Relaxed crystal structures

RbLiWO4 (I-4), relaxed in PBE:
{"group": "I-4", "cell": {"a": 5.838, "c": 8.13}, "sites": [["W", "2a", 0, 0, 0], ["Li", "2c", 0, 0.5, 0.25], ["Rb", "2b", 0, 0, 0.5], ["O", "8g", 0.0969, 0.2321, 0.1264]]}
